Relaxed crystal structures

LiMgB3C3 (P6322), relaxed in r2SCAN:
{"group": "P6_322", "cell": {"a": 4.741, "c": 7.162}, "sites": [["Li", "2b", 0, 0, 0.25], ["Mg", "2c", "1/3", "2/3", 0.25], ["B", "6g", 0.3324, 0, 0], ["C", "6g", 0.6676, 0, 0]]}
